Relaxed surfaces of SnGa4O8 (C2/m)

Miller indices refer to the conventional cell with roughly a = 12.3 Å, b = 3.1 Å, c = 9.6 Å, beta = 123.6°. A slab's termination, or an adsorbate's site, needn't be the most stable one. Unless it was free, the lattice is the bulk crystal's, which may come from another functional.

A (20-1) slab (8 Ga, 16 O and 2 Sn atoms), relaxed in r2SCAN:
26
Lattice="3.0929 0 0 1.5464 8.0422 0 0 0 26.6541" pbc="T T F"
O 3.093 7.328 7.111
Ga 1.546 7.093 7.921
O 1.546 5.461 8.938
O 3.093 0.424 9.34
O 3.093 2.908 9.361
Ga 1.546 1.735 9.515
Sn 3.093 4.846 10.112
O 3.093 6.694 11.024
Ga 1.546 7.794 11.241
O 1.546 1.255 11.389
O 1.546 4.224 11.366
Ga 1.546 2.768 12.497
O 1.546 7.667 13.183
O 3.093 2.738 13.471
Ga 3.093 7.637 14.157
O 1.546 1.108 15.265
O 3.093 6.181 15.288
Ga 3.093 2.611 15.413
O 1.546 3.711 15.63
Sn 1.546 5.559 16.542
Ga 1.546 0.628 17.139
O 3.093 1.938 17.314
O 1.547 7.497 17.293
O 3.093 4.944 17.716
Ga 3.093 3.312 18.733
O 1.546 3.077 19.543
